Relaxed crystal structures

P4O6 (Fd-3m), no spin, relaxed in r2SCAN:
{"group": "Fd-3m", "origin": 1, "cell": {"a": 11.417}, "sites": [["P", "32e", 0.9083, 0.9083, 0.9083], ["O", "48f", 0.1563, 0, 0]]}
